Relaxed point defects in SbLiAl2Te2 (I-4m2)

Each is one defect in a periodic cell, named by the atoms that it adds and removes. Nearby atoms may have rearranged, and its site needn't be the most stable one. Unless it was free, the lattice is the bulk crystal's, which may come from another functional.

One interstitial Sb atom (Al18Li9Sb10Te18, charge +2, atomic moments summing to 0.5 μB), relaxed in r2SCAN+rVV10:
55
Lattice="12.8934 0 0 0 12.8934 0 6.4467 6.4467 9.5405" pbc="T T T"
Sb 4.324 4.287 0.048
Sb 12.865 4.259 0.034
Sb 12.84 12.876 0.037
Sb 4.317 12.893 0.051
Al 8.563 10.833 1.286
Al 8.587 6.405 1.408
Al 12.923 6.439 1.531
Al 4.236 6.472 1.53
Al 4.2 10.698 1.49
Al 12.91 10.689 1.502
Al 4.257 2.148 1.601
Al 12.859 2.127 1.597
Al 8.559 2.157 1.581
Te 6.434 10.855 3.01
Te 10.666 10.869 3.022
Te 6.415 2.181 3.13
Te 10.693 2.168 3.127
Te 14.998 2.178 3.134
Te 6.437 6.426 3.097
Te 10.719 6.411 3.088
Te 2.13 6.493 3.116
Te 2.108 10.763 3.1
Sb 8.516 8.676 3.303
Li 15.09 4.346 4.748
Li 15.075 8.644 4.74
Li 6.534 4.299 4.835
Li 10.745 4.289 4.826
Li 15.086 12.928 4.751
Li 6.518 12.968 4.819
Li 10.743 12.972 4.839
Li 10.903 8.674 4.889
Li 6.406 8.716 5.08
Te 12.971 8.573 6.438
Te 4.328 12.812 6.394
Te 12.924 12.821 6.383
Te 4.332 17.172 6.389
Te 12.926 17.184 6.377
Te 17.136 8.567 6.46
Te 8.614 12.82 6.464
Te 8.63 17.144 6.483
Te 8.707 8.508 6.623
Al 12.843 6.416 7.946
Al 12.862 15.011 7.864
Al 17.239 14.998 7.878
Al 17.202 6.402 7.958
Al 12.872 10.722 7.976
Al 17.197 10.719 7.993
Al 8.594 14.983 7.986
Al 8.59 6.318 8.119
Al 8.603 10.747 8.084
Sb 15.018 6.556 9.435
Sb 15.042 15.024 9.37
Sb 15.028 10.688 9.498
Sb 6.428 14.999 9.506
Sb 10.764 15.017 9.488

Te in place of one Li atom (Al18Li8Sb9Te19, charge +1), loosely relaxed in r2SCAN+rVV10:
54
Lattice="12.8934 0 0 0 12.8934 0 6.4467 6.4467 9.5405" pbc="T T T"
Sb 8.537 4.316 0.033
Sb 12.865 4.262 0.013
Sb 12.875 12.837 0.046
Al 4.147 10.662 1.435
Al 4.28 2.133 1.529
Al 4.293 6.4 1.532
Al 8.559 10.727 1.487
Al 12.868 2.125 1.571
Al 8.57 2.154 1.55
Al 12.841 6.419 1.558
Al 8.502 6.468 1.581
Al 12.787 10.669 1.568
Te 6.286 11.073 2.892
Te 2.134 2.148 3.085
Te 10.71 2.138 3.101
Te 6.416 2.253 3.09
Te 2.115 6.418 3.062
Te 10.681 6.43 3.095
Te 6.355 6.61 3.087
Te 10.629 10.723 3.128
Te 2.071 10.787 3.064
Li 15.139 8.606 4.573
Li 15.09 4.31 4.735
Li 6.499 4.454 4.688
Li 10.903 8.564 4.726
Li 10.778 4.306 4.753
Li 10.784 12.902 4.757
Li 15.075 12.923 4.753
Li 6.474 13.033 4.802
Te 6.728 9.44 5.404
Te 13.079 8.546 6.407
Te 8.624 12.796 6.403
Te 12.92 12.83 6.397
Te 17.202 12.888 6.422
Te 4.351 17.141 6.379
Te 8.605 17.055 6.396
Te 12.932 17.122 6.378
Te 17.13 8.623 6.516
Te 9.025 8.377 6.801
Al 12.933 6.369 7.919
Al 12.869 14.99 7.942
Al 17.23 6.304 8
Al 8.575 10.724 8.034
Al 12.885 10.709 7.969
Al 8.562 14.93 7.956
Al 17.166 15.028 7.979
Al 8.596 6.14 8.107
Al 17.142 10.85 8.074
Sb 15.051 6.458 9.504
Sb 10.748 10.723 9.53
Sb 10.707 14.958 9.476
Sb 15.002 15.02 9.508
Sb 19.308 14.992 9.525
Sb 10.809 19.299 9.516

Te in place of one Li atom (Al18Li8Sb9Te19, charge -1), loosely relaxed in r2SCAN+rVV10:
54
Lattice="12.8934 0 0 0 12.8934 0 6.4467 6.4467 9.5405" pbc="T T T"
Sb 8.622 4.227 0.038
Sb 12.884 12.845 0.003
Sb 8.546 8.578 0.141
Sb 8.639 12.755 0.166
Al 3.783 10.642 1.28
Al 12.852 10.694 1.539
Al 4.301 2.111 1.582
Al 8.578 2.095 1.604
Al 12.904 2.102 1.557
Al 4.256 6.35 1.585
Al 8.493 6.373 1.608
Al 12.847 6.39 1.558
Al 8.558 10.612 1.9
Te 5.889 11.6 2.254
Te 2.144 2.12 3.133
Te 10.76 2.145 3.13
Te 10.696 6.431 3.121
Te 14.983 6.402 3.126
Te 6.339 6.534 3.133
Te 6.436 2.284 3.18
Te 10.873 10.739 3.183
Te 14.893 10.684 3.155
Te 7.264 10.051 4.179
Li 10.8 4.308 4.798
Li 15.068 4.278 4.82
Li 6.416 4.447 4.814
Li 15.241 8.539 4.819
Li 10.991 8.571 4.791
Li 6.46 12.805 4.752
Li 10.831 12.907 4.811
Li 15.094 12.873 4.795
Te 4.527 8.498 6.43
Te 8.76 8.54 6.387
Te 8.615 12.84 6.399
Te 8.599 17.108 6.405
Te 13.075 8.479 6.515
Te 12.944 12.834 6.51
Te 17.208 12.836 6.493
Te 12.912 17.114 6.507
Te 17.182 17.139 6.51
Al 8.489 6.414 7.879
Al 8.531 14.941 7.936
Al 17.147 6.442 8.042
Al 17.199 10.63 7.981
Al 8.615 10.691 7.956
Al 12.929 10.658 8.03
Al 12.946 6.346 8.111
Al 12.886 14.992 8.078
Al 17.113 14.992 8.06
Sb 10.617 6.49 9.42
Sb 6.466 10.691 9.531
Sb 10.743 10.682 9.534
Sb 10.639 14.889 9.488
Sb 19.307 14.983 9.539

Te in place of one Li atom (Al18Li8Sb9Te19, charge -3), relaxed in r2SCAN+rVV10:
54
Lattice="12.8934 0 0 0 12.8934 0 6.4467 6.4467 9.5405" pbc="T T T"
Sb 8.544 4.229 0.007
Sb 12.854 8.533 0
Sb 4.242 12.851 0.002
Sb 8.522 8.646 0.137
Sb 12.826 12.818 0.05
Sb 8.577 12.673 0.229
Al 12.863 2.146 1.528
Al 4.209 2.193 1.464
Al 4.267 6.285 1.452
Al 12.88 6.316 1.469
Al 8.465 6.401 1.543
Al 4.022 10.634 1.454
Al 8.521 2.083 1.573
Al 12.848 10.668 1.581
Al 8.514 10.555 2.108
Te 5.999 11.5 2.766
Te 2.117 6.367 3.046
Te 10.708 6.402 3.004
Te 2.108 2.113 3.085
Te 10.696 2.173 3.087
Te 6.365 2.441 3.076
Te 6.311 6.677 3.06
Te 14.939 10.645 3.149
Te 10.942 10.734 3.292
Li 11.169 8.473 4.687
Te 7.473 9.842 4.713
Li 10.726 4.343 4.789
Li 15.031 4.266 4.781
Li 6.378 4.579 4.784
Li 15.315 8.493 4.787
Li 15.102 12.858 4.765
Li 10.865 12.988 4.771
Li 6.364 13.24 4.839
Te 8.621 13.117 6.245
Te 8.527 17.13 6.424
Te 9.203 8.186 6.534
Te 4.549 8.455 6.481
Te 13.178 8.487 6.506
Te 12.936 12.833 6.474
Te 17.175 12.833 6.529
Te 12.876 17.129 6.475
Te 17.138 17.15 6.51
Al 8.393 10.662 7.41
Al 8.514 6.281 8.049
Al 17.164 10.6 8.01
Al 12.832 10.657 7.998
Al 8.537 15.011 7.952
Al 12.897 14.999 8.04
Al 12.944 6.33 8.112
Al 17.068 6.415 8.097
Al 17.088 15.007 8.071
Sb 10.514 10.688 9.312
Sb 6.519 10.644 9.412
Sb 10.667 14.937 9.497

Te in place of one Li atom (Al18Li8Sb9Te19, charge -2, atomic moments summing to 0.3 μB), loosely relaxed in r2SCAN+rVV10:
54
Lattice="12.8934 0 0 0 12.8934 0 6.4467 6.4467 9.5405" pbc="T T T"
Sb 8.556 4.23 0.004
Sb 12.842 12.819 0.026
Sb 8.533 8.62 0.157
Sb 8.594 12.694 0.216
Al 12.874 2.136 1.502
Al 4.215 2.172 1.474
Al 4.257 6.305 1.477
Al 12.875 6.344 1.471
Al 3.993 10.631 1.459
Al 8.525 2.091 1.568
Al 8.473 6.38 1.566
Al 12.862 10.686 1.576
Al 8.51 10.57 2.049
Te 6.015 11.483 2.734
Te 10.714 6.401 3.026
Te 2.101 2.129 3.083
Te 10.717 2.172 3.071
Te 6.359 2.416 3.076
Te 2.103 6.381 3.056
Te 6.308 6.642 3.069
Te 10.902 10.744 3.242
Te 14.931 10.677 3.174
Te 7.478 9.799 4.61
Li 11.122 8.496 4.7
Li 10.761 4.324 4.779
Li 15.042 4.28 4.784
Li 6.374 4.555 4.782
Li 15.295 8.497 4.79
Li 15.082 12.896 4.776
Li 10.859 12.981 4.768
Li 6.369 13.206 4.84
Te 8.621 13.046 6.282
Te 8.547 17.109 6.386
Te 4.535 8.459 6.464
Te 13.15 8.457 6.513
Te 12.928 12.849 6.492
Te 17.161 12.857 6.522
Te 12.887 17.12 6.482
Te 17.148 17.146 6.506
Te 9.133 8.26 6.559
Al 8.459 10.675 7.551
Al 8.548 15.004 7.937
Al 8.514 6.259 8.01
Al 17.155 10.614 7.984
Al 12.852 10.651 8
Al 12.938 6.322 8.121
Al 17.087 6.416 8.08
Al 12.886 15.004 8.068
Al 17.104 15.019 8.084
Sb 6.49 10.668 9.414
Sb 10.567 10.695 9.358
Sb 10.657 14.94 9.507
Sb 19.32 14.998 9.538
Sb 10.669 19.289 9.531

Sb in place of one Li atom (Al18Li8Sb10Te18, charge -2), loosely relaxed in r2SCAN+rVV10:
54
Lattice="12.8934 0 0 0 12.8934 0 6.4467 6.4467 9.5405" pbc="T T T"
Sb 4.232 8.573 0.013
Sb 8.53 8.629 0.031
Sb 12.835 8.577 0.026
Sb 12.763 12.811 0.022
Sb 8.515 12.883 0.013
Sb 4.338 12.694 0.173
Al 4.186 2.172 1.381
Al 12.843 2.163 1.435
Al 4.292 6.338 1.446
Al 8.509 2.185 1.503
Al 12.841 6.359 1.482
Al 8.482 6.463 1.576
Al 12.794 10.724 1.603
Al 8.536 10.773 1.632
Al 4.303 10.6 1.724
Te 2.071 2.158 3.017
Te 10.689 2.211 3.019
Te 6.317 2.331 3.003
Te 2.11 6.423 3.017
Te 10.688 6.482 3.058
Te 6.322 6.66 3.097
Te 14.956 10.735 3.151
Te 10.707 10.778 3.164
Te 6.419 10.864 3.226
Li 15.005 4.312 4.716
Li 6.376 4.483 4.716
Li 15.236 8.546 4.723
Li 15.059 12.948 4.741
Li 10.757 13.006 4.74
Li 6.415 13.148 4.733
Li 10.695 4.361 4.755
Li 10.704 8.629 4.778
Sb 7.964 9.268 5.29
Te 8.573 13.069 6.34
Te 4.415 8.491 6.424
Te 13.096 8.582 6.371
Te 12.896 12.917 6.422
Te 17.176 12.862 6.436
Te 8.509 17.053 6.393
Te 17.13 17.129 6.424
Te 12.846 17.188 6.415
Te 9.565 7.977 7.228
Al 8.447 10.653 7.469
Al 12.847 10.719 7.94
Al 17.082 6.409 7.967
Al 12.806 6.456 7.977
Al 17.151 10.652 7.951
Al 8.531 15.017 8.003
Al 17.132 15.005 8.011
Al 12.83 15.06 8.002
Al 8.544 5.955 8.262
Sb 10.567 10.739 9.302
Sb 6.485 10.716 9.375
Sb 14.986 10.781 9.504

Sb in place of one Li atom (Al18Li8Sb10Te18, charge -4), loosely relaxed in r2SCAN+rVV10:
54
Lattice="12.8934 0 0 0 12.8934 0 6.4467 6.4467 9.5405" pbc="T T T"
Sb 8.606 4.253 0.038
Sb 8.555 8.338 0.011
Sb 4.094 12.809 0.038
Sb 4.31 4.621 0.283
Al 8.897 10.597 1.283
Al 4.221 2.223 1.403
Al 8.559 2.075 1.539
Al 12.854 2.138 1.505
Al 12.649 10.698 1.451
Al 13.23 6.468 1.571
Al 3.906 10.509 1.632
Al 8.811 6.299 1.737
Te 6.622 11.336 2.043
Al 5.144 7.231 2.172
Te 6.364 2.098 3.053
Te 10.708 2.124 3.101
Te 14.973 2.167 3.092
Te 11.089 6.433 3.124
Te 14.603 10.795 3.092
Te 2.407 6.549 3.176
Te 10.655 10.679 3.159
Te 7.19 6.34 3.715
Sb 5.297 9.648 3.801
Li 6.459 12.513 4.566
Li 14.988 4.389 4.749
Li 6.352 4.115 4.779
Li 10.809 4.322 4.771
Li 14.898 8.68 4.809
Li 10.736 12.889 4.83
Li 14.975 12.893 4.768
Li 10.655 8.504 4.867
Te 8.55 4.398 6.261
Te 8.414 8.689 6.404
Te 4.309 12.723 6.351
Te 8.518 12.827 6.401
Te 17.092 8.497 6.463
Te 12.875 12.836 6.524
Te 17.119 16.994 6.452
Te 12.876 17.122 6.527
Te 12.783 8.552 6.575
Al 8.554 15.141 7.823
Al 17.207 6.349 7.89
Al 8.543 6.529 7.851
Al 17.217 10.648 8.02
Al 17.126 14.801 7.984
Al 12.775 6.362 8.115
Al 8.781 10.71 8.064
Al 12.718 14.994 8.137
Al 12.764 10.712 8.157
Sb 15.115 6.418 9.426
Sb 19.29 6.415 9.473
Sb 6.518 10.76 9.537
Sb 10.482 14.876 9.508
Sb 6.406 14.976 9.467

Sb in place of one Li atom (Al18Li8Sb10Te18, charge -1, atomic moments summing to 0.4 μB), relaxed in r2SCAN+rVV10:
54
Lattice="12.8934 0 0 0 12.8934 0 6.4467 6.4467 9.5405" pbc="T T T"
Sb 8.527 8.626 0.01
Sb 12.826 8.572 0.023
Sb 4.347 12.733 0.118
Sb 12.792 12.781 0.074
Al 4.194 2.176 1.396
Al 12.851 2.145 1.472
Al 8.518 2.186 1.504
Al 4.286 6.356 1.463
Al 12.859 6.378 1.503
Al 8.493 6.458 1.548
Al 12.758 10.673 1.649
Al 8.505 10.775 1.588
Al 4.228 10.626 1.651
Te 2.089 2.162 3.031
Te 10.689 2.191 3.031
Te 6.328 2.325 2.996
Te 2.12 6.433 3.038
Te 10.689 6.441 3.044
Te 6.343 6.65 3.078
Te 6.34 10.933 3.139
Te 10.623 10.742 3.205
Te 14.938 10.736 3.163
Li 15.019 4.315 4.723
Li 6.391 4.476 4.699
Li 15.311 8.552 4.73
Li 15.053 12.952 4.746
Li 6.418 13.151 4.74
Li 10.709 4.34 4.756
Li 10.753 8.521 4.79
Li 10.745 12.999 4.753
Sb 7.786 9.341 5.302
Te 4.566 8.532 6.419
Te 13.121 8.554 6.369
Te 12.888 12.899 6.41
Te 17.178 12.88 6.429
Te 8.566 13.036 6.36
Te 8.517 17.041 6.382
Te 12.859 17.171 6.402
Te 17.155 17.153 6.413
Te 9.472 8.047 7.197
Al 8.407 10.686 7.59
Al 12.836 10.71 7.93
Al 12.864 6.425 7.964
Al 17.159 6.41 7.972
Al 17.15 10.698 7.959
Al 8.532 15.01 8.006
Al 12.83 15.044 7.982
Al 17.132 15.026 7.996
Al 8.551 5.949 8.238
Sb 10.576 10.751 9.329
Sb 6.446 10.716 9.431
Sb 15.007 6.452 9.532
Sb 14.976 10.77 9.491
Sb 10.681 15.012 9.539

Sb in place of one Li atom (Al18Li8Sb10Te18, charge -3, atomic moments summing to 0.4 μB), loosely relaxed in r2SCAN+rVV10:
54
Lattice="12.8934 0 0 0 12.8934 0 6.4467 6.4467 9.5405" pbc="T T T"
Sb 8.627 4.22 -0.001
Sb 4.145 8.555 0.009
Sb 4.114 12.89 0.04
Sb 4.312 4.651 0.296
Al 8.927 10.562 1.28
Al 4.249 2.27 1.447
Al 8.585 2.062 1.533
Al 12.863 2.121 1.518
Al 12.633 10.697 1.458
Al 13.112 6.438 1.555
Al 3.897 10.665 1.639
Al 8.751 6.284 1.671
Te 6.645 11.291 2.034
Al 4.776 7.327 2.325
Te 6.4 2.084 3.061
Te 10.722 2.12 3.107
Te 2.095 2.166 3.099
Te 10.972 6.419 3.103
Te 14.586 10.802 3.087
Te 2.248 6.555 3.229
Te 10.655 10.659 3.176
Te 6.991 6.37 3.537
Sb 5.236 9.7 3.807
Li 6.505 12.524 4.552
Li 6.454 4.123 4.775
Li 10.806 4.305 4.782
Li 15.02 4.343 4.773
Li 14.887 8.734 4.845
Li 10.752 12.889 4.814
Li 14.985 12.897 4.769
Li 10.653 8.495 4.875
Te 8.593 4.321 6.34
Te 4.347 12.696 6.309
Te 8.411 8.666 6.41
Te 8.552 12.807 6.414
Te 17.181 16.991 6.412
Te 17.088 8.466 6.456
Te 12.877 12.851 6.519
Te 12.904 17.133 6.528
Te 12.775 8.563 6.584
Al 17.225 6.32 7.886
Al 8.547 6.507 7.867
Al 17.199 14.79 7.912
Al 8.596 15.035 7.887
Al 17.236 10.625 7.984
Al 12.802 6.372 8.128
Al 8.792 10.696 8.073
Al 12.796 15.003 8.108
Al 12.764 10.724 8.158
Sb 15.138 6.393 9.435
Sb 19.297 6.405 9.481
Sb 6.52 10.726 9.526
Sb 15.082 14.78 9.486
Sb 6.433 14.973 9.471

Li in place of one Te atom (Al18Li10Sb9Te17, charge +1), relaxed in r2SCAN+rVV10:
54
Lattice="12.8934 0 0 0 12.8934 0 6.4467 6.4467 9.5405" pbc="T T T"
Sb 4.242 4.391 0.031
Sb 4.269 8.493 0.002
Sb 12.833 8.559 0.04
Sb 8.51 12.89 0.001
Sb 12.823 12.888 0.013
Sb 12.827 4.309 0.059
Sb 8.514 4.353 0.081
Sb 8.498 8.535 0.052
Al 4.233 2.207 1.494
Al 4.243 10.667 1.481
Al 8.467 10.745 1.545
Al 12.811 10.744 1.548
Al 8.47 2.133 1.563
Al 12.799 2.13 1.572
Al 12.801 6.445 1.643
Al 4.175 6.457 1.688
Al 8.553 6.458 1.692
Te 14.973 2.137 3.146
Te 10.642 2.186 3.134
Te 10.645 10.722 3.091
Te 6.31 10.805 3.148
Te 14.986 10.794 3.111
Te 6.305 2.148 3.152
Te 6.355 6.484 3.199
Te 10.688 6.477 3.236
Te 14.918 6.486 3.221
Li 3.97 12.896 3.513
Li 10.614 12.893 4.68
Li 6.414 4.328 4.828
Li 14.977 4.312 4.843
Li 6.422 8.655 4.834
Li 10.753 4.306 4.852
Li 10.762 8.664 4.856
Li 14.978 8.675 4.85
Li 6.483 12.941 4.939
Li 14.457 12.969 5.326
Te 8.57 8.576 6.474
Te 17.148 8.577 6.473
Te 12.857 8.767 6.547
Te 8.638 12.853 6.501
Te 17.004 12.863 6.466
Te 12.854 16.995 6.518
Te 8.561 17.145 6.47
Te 17.146 17.159 6.474
Al 12.855 14.621 7.946
Al 8.523 6.418 7.999
Al 12.834 6.423 7.959
Al 17.122 6.427 8.01
Al 12.849 11.097 8.008
Al 8.544 15.022 8.042
Al 8.532 10.704 8.05
Al 17.108 10.689 8.062
Al 17.107 15.05 8.057
Sb 10.682 19.333 9.539

Li in place of one Te atom (Al18Li10Sb9Te17, charge +3), relaxed in r2SCAN+rVV10:
54
Lattice="12.8934 0 0 0 12.8934 0 6.4467 6.4467 9.5405" pbc="T T T"
Sb 4.155 4.345 0.031
Sb 12.796 4.293 0.002
Sb 4.143 8.535 0.041
Sb 12.833 12.887 0.03
Sb 8.556 4.302 0.084
Sb 8.561 8.6 0.092
Sb 4.221 12.882 0.053
Sb 8.564 12.895 0.083
Al 12.805 10.736 1.537
Al 12.797 2.142 1.555
Al 4.204 2.2 1.556
Al 12.766 6.437 1.551
Al 8.443 6.452 1.65
Al 4.2 10.687 1.568
Al 8.531 2.129 1.661
Al 4.217 6.442 1.671
Al 8.532 10.778 1.663
Te 10.629 6.463 3.113
Te 14.902 6.463 3.116
Te 6.31 2.163 3.18
Te 10.7 2.245 3.183
Te 14.953 2.165 3.158
Te 6.328 6.495 3.204
Te 10.711 10.688 3.161
Te 6.312 10.81 3.186
Te 14.943 10.782 3.154
Li 4.179 12.907 3.478
Li 10.423 12.911 4.53
Li 6.422 4.341 4.832
Li 10.705 4.402 4.828
Li 15.081 4.356 4.78
Li 10.709 8.563 4.811
Li 15.078 8.607 4.764
Li 6.424 8.664 4.848
Li 14.647 12.939 4.882
Li 6.486 12.962 5.02
Te 8.581 8.529 6.45
Te 12.888 8.49 6.429
Te 16.934 12.869 6.445
Te 12.887 17.224 6.443
Te 17.15 8.542 6.45
Te 8.673 12.849 6.52
Te 8.575 17.166 6.451
Te 17.157 17.195 6.457
Al 8.522 6.406 8.015
Al 17.138 6.429 8.029
Al 8.476 10.654 7.984
Al 17.104 10.665 7.983
Al 8.475 15.05 7.982
Al 17.103 15.077 7.982
Al 12.861 6.424 8.086
Al 12.815 10.158 8.371
Al 12.809 15.586 8.394
Sb 19.24 15.018 9.538

Li in place of one Te atom (Al18Li10Sb9Te17, charge -1), loosely relaxed in r2SCAN+rVV10:
54
Lattice="12.8934 0 0 0 12.8934 0 6.4467 6.4467 9.5405" pbc="T T T"
Sb 12.834 4.297 0.036
Sb 8.403 8.611 0.017
Sb 12.823 8.609 0.063
Sb 4.232 12.853 0.064
Sb 8.506 12.86 0.087
Sb 12.834 12.879 0.063
Al 4.256 2.251 1.446
Al 4.237 6.417 1.477
Al 8.499 6.423 1.502
Al 4.175 10.622 1.545
Al 12.814 2.147 1.607
Al 8.525 2.167 1.575
Al 12.81 6.447 1.596
Al 8.52 10.713 1.643
Al 12.786 10.755 1.662
Te 2.123 2.193 3.12
Te 6.321 2.16 3.142
Te 2.106 6.466 3.075
Te 6.352 6.454 3.1
Te 10.624 6.457 3.092
Te 6.292 10.787 3.184
Te 14.943 10.789 3.241
Te 10.691 15.006 3.205
Te 10.665 10.818 3.26
Li 3.779 12.921 3.604
Li 6.401 4.348 4.806
Li 10.75 4.354 4.8
Li 14.989 4.377 4.824
Li 6.397 8.599 4.804
Li 10.739 8.581 4.808
Li 14.975 8.569 4.845
Li 6.466 12.943 4.923
Li 11.098 12.891 5.2
Li 14.252 12.821 5.819
Te 12.833 8.384 6.453
Te 8.544 8.557 6.474
Te 17.148 8.555 6.497
Te 8.649 12.88 6.491
Te 16.992 12.891 6.509
Te 12.852 17.141 6.463
Te 8.552 17.159 6.47
Te 17.148 17.181 6.499
Al 12.88 10.935 7.404
Al 12.867 14.681 7.635
Al 12.83 6.32 8.014
Al 8.54 6.413 8.032
Al 8.57 10.711 8.047
Al 17.104 6.424 8.074
Al 17.08 10.69 8.08
Al 8.563 15.041 8.073
Al 17.063 15.079 8.112
Sb 10.848 10.776 9.368
Sb 14.836 10.724 9.47
Sb 10.799 15.003 9.464

Li in place of one Te atom (Al18Li10Sb9Te17, charge -3), loosely relaxed in r2SCAN+rVV10:
54
Lattice="12.8934 0 0 0 12.8934 0 6.4467 6.4467 9.5405" pbc="T T T"
Sb 8.45 4.28 0.018
Sb 12.881 4.318 0.059
Sb 12.944 8.677 0.11
Sb 4.22 12.726 0.147
Sb 8.453 12.896 0.051
Sb 12.822 12.894 0.094
Al 4.311 6.436 1.433
Al 4.258 2.111 1.532
Al 8.573 6.465 1.515
Al 3.697 10.237 1.528
Al 8.26 10.683 1.53
Al 8.579 2.144 1.622
Al 12.885 6.495 1.607
Al 12.861 2.168 1.652
Al 12.657 10.817 1.781
Te 6.417 6.444 3.109
Te 10.703 6.483 3.118
Te 2.19 6.648 3.085
Te 6.11 10.69 3.08
Te 10.36 10.763 3.116
Te 15.04 2.23 3.207
Li 3.531 12.417 3.23
Te 6.386 15.001 3.184
Te 10.74 14.975 3.243
Te 14.017 11.245 3.959
Li 6.447 4.321 4.815
Li 10.757 4.356 4.825
Li 15.01 4.529 4.838
Li 6.434 8.625 4.791
Li 10.76 8.657 4.808
Li 14.903 8.819 4.839
Li 6.503 12.772 4.829
Li 11.523 12.639 5.089
Li 14.528 13.376 5.521
Te 8.743 12.784 6.425
Te 12.86 4.448 6.461
Te 8.559 8.515 6.499
Te 17.144 8.593 6.489
Te 17.105 12.904 6.517
Te 8.57 17.133 6.51
Te 17.181 17.197 6.517
Te 12.805 8.671 6.559
Al 12.992 14.599 7.332
Al 12.805 11.253 7.683
Al 12.738 6.531 8.015
Al 8.683 14.934 8.049
Al 8.571 6.395 8.098
Al 17.092 6.457 8.088
Al 8.627 10.685 8.06
Al 17.106 10.727 8.107
Al 17.168 15.08 8.146
Sb 11.023 14.876 9.249
Sb 14.861 15.006 9.438
Sb 10.811 10.666 9.536

Li in place of one Te atom (Al18Li10Sb9Te17, charge -2, atomic moments summing to 0.3 μB), relaxed in r2SCAN+rVV10:
54
Lattice="12.8934 0 0 0 12.8934 0 6.4467 6.4467 9.5405" pbc="T T T"
Sb 12.866 4.31 0.05
Sb 12.882 8.656 0.074
Sb 4.182 12.81 0.149
Sb 8.459 12.872 0.083
Sb 12.795 12.892 0.093
Al 4.29 6.462 1.426
Al 4.211 2.24 1.481
Al 8.535 6.448 1.486
Al 8.526 2.161 1.6
Al 12.818 2.164 1.643
Al 12.849 6.483 1.587
Al 3.965 10.474 1.597
Al 8.41 10.693 1.608
Al 12.719 10.786 1.733
Te 2.16 6.553 3.049
Te 6.391 6.455 3.089
Te 10.659 6.477 3.086
Te 6.315 2.15 3.163
Te 15.003 2.218 3.18
Te 6.216 10.755 3.157
Te 10.54 10.808 3.232
Te 10.681 15.01 3.228
Te 14.658 10.978 3.506
Li 3.815 12.864 3.503
Li 6.411 4.351 4.81
Li 10.736 4.376 4.814
Li 14.987 4.464 4.82
Li 6.413 8.603 4.801
Li 10.73 8.602 4.818
Li 14.935 8.639 4.861
Li 6.497 12.882 4.9
Li 11.243 12.813 5.196
Li 14.302 12.859 5.69
Te 8.542 8.545 6.502
Te 12.809 8.484 6.504
Te 17.143 8.569 6.494
Te 8.694 12.863 6.472
Te 17.031 12.894 6.51
Te 8.547 17.172 6.496
Te 12.844 17.223 6.46
Te 17.148 17.2 6.505
Al 12.939 14.622 7.434
Al 12.871 11.061 7.486
Al 12.749 6.389 8.042
Al 8.525 6.414 8.085
Al 17.073 6.444 8.087
Al 8.607 10.717 8.055
Al 17.105 10.704 8.093
Al 8.641 15.022 8.079
Al 17.111 15.087 8.117
Sb 10.861 10.757 9.416
Sb 10.946 14.99 9.352
Sb 14.863 10.723 9.497
Sb 14.851 15.044 9.483

Li in place of one Sb atom (Al18Li10Sb8Te18, charge +2), relaxed in r2SCAN+rVV10:
54
Lattice="12.8934 0 0 0 12.8934 0 6.4467 6.4467 9.5405" pbc="T T T"
Sb 4.298 4.266 0.04
Sb 4.283 12.798 0.064
Al 13.382 11.029 0.998
Li 11.002 13.083 1.326
Al 8.746 10.708 1.438
Al 4.321 2.107 1.529
Al 8.483 2.263 1.516
Al 8.578 6.513 1.543
Al 4.307 6.431 1.566
Al 12.854 6.61 1.62
Al 4.517 10.653 1.578
Al 12.882 2.827 1.943
Te 11.109 10.795 2.693
Te 2.275 10.753 2.973
Te 6.421 2.151 3.144
Te 2.13 6.434 3.111
Te 6.448 6.472 3.107
Te 10.681 6.562 3.148
Te 6.692 10.708 3.1
Te 2.115 14.943 3.093
Te 10.653 2.211 3.154
Li 15.143 4.275 4.739
Li 6.658 4.358 4.743
Li 14.957 8.645 4.677
Li 10.876 12.755 4.678
Li 6.631 8.582 4.811
Li 15.129 12.79 4.774
Li 6.607 12.86 4.751
Li 10.701 4.477 4.907
Li 10.518 8.716 4.895
Te 4.316 8.677 6.318
Te 12.82 8.596 6.379
Te 8.735 12.641 6.385
Te 12.968 12.833 6.376
Te 4.41 12.873 6.359
Te 12.963 17.148 6.381
Te 4.451 17.187 6.385
Te 8.612 17.087 6.594
Te 8.41 8.244 6.836
Al 16.742 6.487 7.584
Al 12.729 6.428 7.87
Al 8.708 14.815 7.928
Al 12.93 14.978 7.927
Al 8.608 10.58 8.05
Al 12.841 10.73 7.96
Al 17.12 10.788 7.963
Al 17.284 14.994 7.951
Al 8.276 6.057 8.491
Sb 15.103 15.03 9.432
Sb 6.568 15.056 9.447
Sb 14.938 6.5 9.509
Sb 14.991 10.816 9.51
Sb 19.291 10.913 9.503
Sb 10.829 14.975 9.521

Li in place of one Sb atom (Al18Li10Sb8Te18, charge +4), relaxed in r2SCAN+rVV10:
54
Lattice="12.8934 0 0 0 12.8934 0 6.4467 6.4467 9.5405" pbc="T T T"
Sb 4.342 12.893 0.103
Sb 8.594 12.893 0.065
Al 4.33 2.233 1.543
Al 8.533 2.262 1.523
Al 12.875 6.445 1.477
Al 4.29 6.45 1.531
Al 8.583 6.451 1.539
Al 8.534 10.636 1.533
Al 4.32 10.665 1.547
Li 10.922 12.897 1.572
Al 12.96 2.822 1.919
Al 12.951 10.095 1.915
Te 2.107 6.467 3.039
Te 2.182 2.121 3.128
Te 6.447 2.173 3.117
Te 10.735 2.194 3.113
Te 6.432 6.484 3.058
Te 10.749 6.463 3.057
Te 10.728 10.738 3.14
Te 2.167 10.837 3.132
Te 6.441 10.794 3.113
Li 6.547 4.395 4.647
Li 6.514 8.602 4.639
Li 15.128 4.365 4.736
Li 15.064 8.596 4.727
Li 10.812 4.412 4.83
Li 10.781 8.528 4.839
Li 6.519 12.939 4.753
Li 10.836 12.939 4.859
Li 15.074 12.94 4.874
Te 4.379 8.591 6.343
Te 12.947 8.54 6.439
Te 8.547 8.563 6.42
Te 4.371 12.859 6.384
Te 8.639 12.853 6.391
Te 12.94 12.859 6.426
Te 4.429 17.141 6.359
Te 8.586 17.14 6.408
Te 12.983 17.173 6.427
Al 16.678 6.418 7.549
Al 9.137 6.409 7.651
Al 17.134 10.733 7.932
Al 17.148 14.995 7.931
Al 12.88 6.41 7.974
Al 8.705 10.736 7.954
Al 12.907 10.719 7.954
Al 8.709 14.982 7.953
Al 12.917 15.009 7.954
Sb 6.467 10.767 9.379
Sb 6.474 15.009 9.385
Sb 10.786 10.763 9.52
Sb 15.04 10.782 9.496
Sb 10.792 15.021 9.518
Sb 15.052 15.006 9.496
